Relaxed surfaces of AuCrO2 (R-3m)

Miller indices refer to the conventional cell with roughly a = 3.0 Å, c = 18.0 Å. A slab's termination, or an adsorbate's site, needn't be the most stable one. Unless it was free, the lattice is the bulk crystal's, which may come from another functional.

A (01-12) slab with H2O added as an adsorbate (12 Au, 12 Cr, 2 H and 25 O atoms), relaxed in r2SCAN+U with the first 16 atoms held:
51
Lattice="6.0387 0 0 0 12.7042 0 0 0 20.4486" pbc="T T F"
O 1.501 3.724 6.001
O 4.52 3.724 6
O 1.506 10.076 6.001
O 4.526 10.076 6.001
Cr 3.009 2.654 6.54
Cr 6.029 2.654 6.54
Au 1.504 5.713 6.466
Au 4.523 5.712 6.466
Cr 3.017 9.005 6.541
Cr 6.036 9.005 6.541
Au 1.503 12.064 6.465
Au 4.523 12.065 6.465
O 1.501 1.365 6.991
O 4.52 1.366 6.991
O 1.506 7.717 6.992
O 4.525 7.717 6.992
O 3.013 2.92 8.445
O 6.028 2.924 8.446
O 3.013 9.284 8.446
O 6.037 9.29 8.448
Cr 1.491 1.738 8.988
Cr 4.532 1.73 8.967
Au 3.015 4.919 8.969
Au 6.03 4.921 8.974
Cr 1.505 8.096 8.963
Cr 4.526 8.106 8.974
Au 3.008 11.28 8.984
Au 6.036 11.296 8.978
O 3.003 0.564 9.535
O 6.033 0.568 9.528
O 3.018 6.92 9.501
O 6.031 6.921 9.502
O 4.515 2.175 10.935
O 1.504 8.469 10.942
O 1.528 2.159 10.953
O 4.527 8.497 10.955
Cr 3.079 0.927 11.421
Cr 3.018 7.199 11.408
Cr 6.031 7.199 11.409
Au 1.515 4.158 11.483
Au 4.515 4.169 11.491
Au 1.509 10.424 11.502
Au 4.521 10.515 11.465
Cr 6.006 0.999 11.552
O 4.492 12.499 11.934
O 1.505 6.14 11.957
O 4.525 6.147 11.969
O 1.535 12.432 12.07
H 1.382 12.552 13.026
O 0.1 1.494 13.358
H 0.406 2.397 13.49

A (01-12) slab with H2O added as an adsorbate (12 Au, 12 Cr, 2 H and 25 O atoms), relaxed in r2SCAN+U with the first 16 atoms held:
51
Lattice="6.0387 0 0 0 12.7042 0 0 0 20.4486" pbc="T T F"
O 1.501 3.724 6.001
O 4.52 3.724 6
O 1.506 10.076 6.001
O 4.526 10.076 6.001
Cr 3.009 2.654 6.54
Cr 6.029 2.654 6.54
Au 1.504 5.713 6.466
Au 4.523 5.712 6.466
Cr 3.017 9.005 6.541
Cr 6.036 9.005 6.541
Au 1.503 12.064 6.465
Au 4.523 12.065 6.465
O 1.501 1.365 6.991
O 4.52 1.366 6.991
O 1.506 7.717 6.992
O 4.525 7.717 6.992
O 3.011 2.927 8.446
O 6.03 2.928 8.447
O 3.016 9.276 8.447
O 6.035 9.279 8.447
Cr 1.496 1.741 8.977
Cr 4.527 1.74 8.976
Au 3.012 4.921 8.97
Au 6.033 4.922 8.973
Cr 1.505 8.1 8.973
Cr 4.526 8.098 8.972
Au 3.012 11.274 8.973
Au 6.034 11.282 8.975
O 3.009 0.568 9.494
O 6.031 0.562 9.526
O 3.014 6.915 9.505
O 6.035 6.916 9.505
O 4.517 2.146 10.948
O 1.511 2.148 10.952
O 1.505 8.483 10.957
O 4.525 8.479 10.955
Cr 3.021 0.832 11.397
Cr 3.015 7.2 11.408
Cr 6.034 7.199 11.408
Cr 6.028 0.902 11.474
Au 1.511 4.143 11.493
Au 4.517 4.145 11.484
Au 1.505 10.496 11.486
Au 4.525 10.489 11.47
O 4.508 12.469 11.937
O 1.505 6.129 11.964
O 4.524 6.13 11.96
O 1.521 12.482 11.974
H 0.375 2.604 13.342
O 0.032 1.695 13.419
H 0.696 1.178 13.895

A (01-12) slab with NH3 added as an adsorbate (12 Au, 12 Cr, 3 H, 1 N and 24 O atoms), relaxed in r2SCAN+U with the first 16 atoms held:
52
Lattice="6.0387 0 0 0 12.7042 0 0 0 20.4486" pbc="T T F"
O 1.501 3.724 6.001
O 4.52 3.724 6
O 1.506 10.076 6.001
O 4.526 10.076 6.001
Cr 3.009 2.654 6.54
Cr 6.029 2.654 6.54
Au 1.504 5.713 6.466
Au 4.523 5.712 6.466
Cr 3.017 9.005 6.541
Cr 6.036 9.005 6.541
Au 1.503 12.064 6.465
Au 4.523 12.065 6.465
O 1.501 1.365 6.991
O 4.52 1.366 6.991
O 1.506 7.717 6.992
O 4.525 7.717 6.992
O 3.012 2.92 8.446
O 6.029 2.924 8.447
O -0.001 9.288 8.449
O 3.013 9.282 8.447
Cr 1.49 1.736 8.986
Cr 4.532 1.731 8.967
Au 3.016 4.917 8.97
Au 6.031 4.92 8.975
Cr 1.506 8.093 8.964
Cr 4.527 8.104 8.974
Au 3.009 11.277 8.983
Au 6.036 11.293 8.976
O 3.005 0.563 9.528
O 6.03 0.567 9.517
O 3.02 6.917 9.501
O 6.032 6.918 9.502
O 4.514 2.167 10.944
O 1.505 8.461 10.944
O 1.522 2.15 10.96
O 4.528 8.493 10.956
Cr 3.07 0.915 11.412
Cr 3.019 7.194 11.408
Cr 6.033 7.193 11.408
Cr 6.003 0.982 11.549
Au 1.515 4.151 11.484
Au 4.519 4.163 11.495
Au 1.516 10.413 11.506
Au 4.525 10.51 11.474
O 1.507 6.134 11.959
O 4.526 6.142 11.971
O 1.555 12.412 12.031
O 4.492 12.498 11.955
H 1.33 12.66 12.974
N 0.252 1.373 13.446
H 0.563 2.311 13.678
H 5.525 1.147 14.07

A (01-12) slab with NH3 added as an adsorbate (12 Au, 12 Cr, 3 H, 1 N and 24 O atoms), relaxed in r2SCAN+U with the first 16 atoms held:
52
Lattice="6.0387 0 0 0 12.7042 0 0 0 20.4486" pbc="T T F"
O 1.501 3.724 6.001
O 4.52 3.724 6
O 1.506 10.076 6.001
O 4.526 10.076 6.001
Cr 3.009 2.654 6.54
Cr 6.029 2.654 6.54
Au 1.504 5.713 6.466
Au 4.523 5.712 6.466
Cr 3.017 9.005 6.541
Cr 6.036 9.005 6.541
Au 1.503 12.064 6.465
Au 4.523 12.065 6.465
O 1.501 1.365 6.991
O 4.52 1.366 6.991
O 1.506 7.717 6.992
O 4.525 7.717 6.992
O 3.01 2.926 8.447
O 6.03 2.928 8.448
O 3.016 9.275 8.448
O 6.035 9.281 8.447
Cr 1.492 1.738 8.978
Cr 4.528 1.738 8.978
Au 3.013 4.92 8.969
Au 6.032 4.921 8.973
Cr 1.505 8.099 8.972
Cr 4.526 8.099 8.972
Au 3.013 11.273 8.971
Au 6.032 11.284 8.974
O 3.01 0.566 9.488
O 6.03 0.562 9.526
O 3.015 6.915 9.504
O 6.035 6.916 9.504
O 1.509 2.144 10.956
O 4.513 2.142 10.956
O 1.504 8.48 10.956
O 4.527 8.48 10.956
Cr 3.011 0.822 11.387
Cr 3.016 7.198 11.407
Cr 6.035 7.198 11.407
Cr 6.028 0.908 11.499
Au 1.514 4.145 11.486
Au 4.516 4.142 11.489
Au 1.504 10.489 11.482
Au 4.523 10.49 11.482
O 1.506 6.129 11.965
O 4.525 6.129 11.964
O 1.525 12.47 11.965
O 4.497 12.471 11.963
N 0.032 1.615 13.487
H 0.498 2.518 13.54
H 5.15 1.713 13.897
H 0.555 0.933 14.025

A (01-12) slab (12 Au, 12 Cr and 24 O atoms), relaxed in r2SCAN+U with the first 16 atoms held:
48
Lattice="6.0387 0 0 0 12.7042 0 0 0 20.4486" pbc="T T F"
O 1.501 3.724 6.001
O 4.52 3.724 6
O 1.506 10.076 6.001
O 4.526 10.076 6.001
Cr 3.009 2.654 6.54
Cr 6.029 2.654 6.54
Au 1.504 5.713 6.466
Au 4.523 5.712 6.466
Cr 3.017 9.005 6.541
Cr 6.036 9.005 6.541
Au 1.503 12.064 6.465
Au 4.523 12.065 6.465
O 1.501 1.365 6.991
O 4.52 1.366 6.991
O 1.506 7.717 6.992
O 4.525 7.717 6.992
O 3.011 2.924 8.447
O 6.03 2.924 8.447
O 3.015 9.276 8.448
O 6.035 9.276 8.448
Cr 1.501 1.744 8.975
Cr 4.52 1.744 8.975
Au 3.013 4.92 8.975
Au 6.032 4.92 8.975
Cr 1.506 8.096 8.975
Cr 4.525 8.095 8.975
Au 3.013 11.272 8.974
Au 6.033 11.272 8.975
O 3.011 0.563 9.502
O 6.031 0.563 9.503
O 3.015 6.915 9.503
O 6.034 6.915 9.503
O 1.502 2.123 10.958
O 4.521 2.122 10.958
O 1.505 8.474 10.958
O 4.524 8.475 10.958
Cr 3.012 0.835 11.408
Cr 6.031 0.835 11.408
Cr 3.015 7.187 11.409
Cr 6.034 7.187 11.409
Au 1.504 4.128 11.483
Au 4.523 4.128 11.484
Au 1.504 10.48 11.483
Au 4.523 10.48 11.483
O 1.505 6.116 11.949
O 4.524 6.116 11.949
O 1.503 12.468 11.948
O 4.52 12.468 11.948
